Relaxed point defects in KSc3S5 (Pnma)

Each is one defect in a periodic cell, named by the atoms that it adds and removes. Nearby atoms may have rearranged, and its site needn't be the most stable one. Unless it was free, the lattice is the bulk crystal's, which may come from another functional.

Sc in place of one K atom (K11S60Sc37, charge +2), loosely relaxed in r2SCAN+rVV10:
108
Lattice="11.2041 0 0 0 11.2455 0 0 0 19.6013" pbc="T T T"
Sc 1.774 2.794 0.437
Sc 1.774 10.325 0.437
Sc 1.798 6.559 0.471
S 8.271 2.832 0.618
S 8.27 10.286 0.62
S 8.286 6.561 0.654
S 0.037 0.937 1.52
S 0.125 4.672 1.554
S 0.125 8.446 1.553
K 5.72 4.574 2.143
K 5.72 8.541 2.146
S 3.072 6.559 2.605
S 3.088 2.686 2.658
S 3.088 10.432 2.658
Sc 9.648 2.828 2.79
Sc 9.738 6.56 2.805
Sc 9.649 10.294 2.791
Sc 1.366 0.937 3.714
S 8.318 0.938 3.697
Sc 1.689 4.706 3.768
S 8.427 4.707 3.786
Sc 1.689 8.412 3.768
S 8.43 8.413 3.791
Sc 4.552 0.937 3.967
S 0.149 2.847 4.663
S 0.233 6.56 4.655
S 0.15 10.272 4.664
S 5.793 2.767 5.111
S 5.806 6.56 5.121
S 5.796 10.351 5.106
S 2.932 0.937 5.838
Sc 7.417 0.936 6.036
S 2.858 4.663 5.986
Sc 7.301 4.74 6.011
Sc 7.301 8.377 6.014
S 2.859 8.455 5.985
Sc 4.117 6.559 6.957
Sc 4.122 10.259 7.048
Sc 4.12 2.861 7.052
S 8.635 2.836 7.18
S 8.634 6.559 7.192
S 8.635 10.283 7.179
K 0.064 0.937 7.454
K 0.062 4.699 7.465
K 0.063 8.417 7.464
S 5.676 0.935 8.208
S 5.681 4.685 8.221
S 5.678 8.433 8.22
S 2.602 2.788 9.103
S 2.621 6.56 9.108
S 2.606 10.33 9.1
Sc 7.362 2.808 9.325
Sc 7.363 10.308 9.325
Sc 7.374 6.559 9.352
Sc 3.863 0.937 10.276
Sc 3.837 4.688 10.261
Sc 3.838 8.429 10.263
S 8.6 0.935 10.417
S 8.601 4.679 10.424
S 8.603 8.439 10.425
S 5.54 2.812 11.292
S 5.529 6.558 11.28
S 5.54 10.307 11.291
K 11.164 2.811 12.195
K 11.16 6.561 12.195
K 11.163 10.308 12.195
S 2.57 4.682 12.348
S 2.57 8.436 12.349
S 2.572 0.937 12.35
Sc 7.101 0.936 12.617
Sc 7.102 4.685 12.618
Sc 7.101 8.431 12.616
Sc 3.923 2.809 13.558
S 8.363 2.812 13.59
Sc 3.913 6.559 13.56
S 8.36 6.559 13.595
Sc 3.922 10.31 13.558
S 8.361 10.304 13.59
S 5.398 0.936 14.415
S 5.395 4.688 14.41
S 5.395 8.432 14.41
S 11.005 0.936 14.944
S 11.019 4.686 14.955
S 11.019 8.434 14.956
S 2.784 2.813 15.788
Sc 9.538 2.816 15.815
S 2.787 6.559 15.8
Sc 9.541 6.56 15.819
S 2.783 10.305 15.789
Sc 9.536 10.304 15.815
Sc 1.507 0.936 16.743
Sc 1.517 4.684 16.762
Sc 1.517 8.433 16.762
S 8.184 0.938 16.989
S 8.203 4.688 17.02
S 8.203 8.432 17.02
K 5.587 2.805 17.21
K 5.608 6.561 17.151
K 5.587 10.316 17.212
S 11.186 2.809 18.079
S 11.194 6.559 18.072
S 11.187 10.311 18.078
S 2.985 0.937 18.932
S 3.028 4.66 18.975
S 3.028 8.458 18.976
Sc 9.441 0.936 19.086
Sc 9.507 4.692 19.102
Sc 9.507 8.428 19.102

Sc in place of one K atom (K11S60Sc37, charge +1, atomic moments summing to 0.7 μB), loosely relaxed in r2SCAN+rVV10:
108
Lattice="11.2041 0 0 0 11.2455 0 0 0 19.6013" pbc="T T T"
Sc 1.778 2.783 0.45
Sc 1.804 6.561 0.469
Sc 1.777 10.332 0.453
S 8.281 2.832 0.615
S 8.284 6.562 0.65
S 8.28 10.285 0.618
S 0.041 0.938 1.508
S 0.13 4.674 1.542
S 0.125 8.446 1.542
K 5.72 4.566 2.176
K 5.722 8.545 2.181
S 3.088 2.712 2.632
S 3.079 6.56 2.593
S 3.089 10.405 2.634
Sc 9.675 2.818 2.802
Sc 9.742 6.558 2.81
Sc 9.676 10.305 2.803
Sc 1.42 0.938 3.709
S 8.332 0.938 3.692
Sc 1.7 4.699 3.767
S 8.436 4.704 3.792
Sc 1.698 8.42 3.767
S 8.442 8.415 3.794
Sc 4.499 0.935 3.976
S 0.237 6.56 4.648
S 0.162 2.853 4.661
S 0.163 10.267 4.661
S 5.791 2.776 5.123
S 5.806 6.561 5.116
S 5.795 10.342 5.119
S 2.912 0.935 5.874
Sc 7.392 0.937 6.008
S 2.857 4.659 5.991
Sc 7.29 4.727 6.01
Sc 7.291 8.391 6.01
S 2.854 8.458 5.99
Sc 4.117 6.56 6.947
Sc 4.125 10.277 7.048
Sc 4.124 2.839 7.051
S 8.633 2.83 7.184
S 8.63 6.558 7.193
S 8.631 10.288 7.187
K 0.06 0.936 7.43
K 0.055 4.695 7.43
K 0.053 8.422 7.435
S 5.688 0.935 8.228
S 5.677 4.689 8.235
S 5.68 8.428 8.235
S 2.591 2.801 9.122
S 2.624 6.558 9.113
S 2.593 10.318 9.122
Sc 7.357 2.812 9.317
Sc 7.367 6.559 9.341
Sc 7.357 10.306 9.32
Sc 3.852 0.937 10.259
Sc 3.839 4.685 10.26
Sc 3.841 8.433 10.257
S 8.595 0.937 10.427
S 8.6 4.683 10.437
S 8.605 8.434 10.435
S 5.537 2.806 11.303
S 5.529 6.558 11.293
S 5.534 10.312 11.304
K 11.16 2.812 12.192
K 11.156 6.562 12.192
K 11.161 10.307 12.191
S 2.572 0.937 12.352
S 2.568 4.684 12.355
S 2.57 8.436 12.354
Sc 7.103 0.936 12.616
Sc 7.099 4.684 12.614
Sc 7.101 8.434 12.611
Sc 3.924 2.809 13.555
S 8.36 2.813 13.597
Sc 3.917 6.56 13.556
S 8.355 6.559 13.599
Sc 3.923 10.309 13.557
S 8.361 10.304 13.597
S 5.398 0.936 14.418
S 5.395 4.686 14.417
S 5.396 8.432 14.415
S 11.006 0.937 14.938
S 11.019 4.686 14.949
S 11.017 8.433 14.948
S 2.78 2.812 15.782
Sc 9.54 2.815 15.82
S 2.782 6.558 15.787
Sc 9.543 6.559 15.821
S 2.778 10.306 15.783
Sc 9.54 10.305 15.822
Sc 1.504 0.937 16.747
Sc 1.517 4.683 16.764
Sc 1.516 8.432 16.763
S 8.184 0.938 16.991
S 8.201 4.689 17.016
S 8.201 8.431 17.015
K 5.582 2.805 17.215
K 5.598 6.56 17.155
K 5.582 10.316 17.215
S 11.184 2.814 18.065
S 11.191 6.559 18.06
S 11.187 10.306 18.066
S 2.992 0.934 18.919
S 3.021 4.662 18.958
S 3.021 8.46 18.955
Sc 9.455 0.936 19.094
Sc 9.508 4.692 19.108
Sc 9.509 8.429 19.107
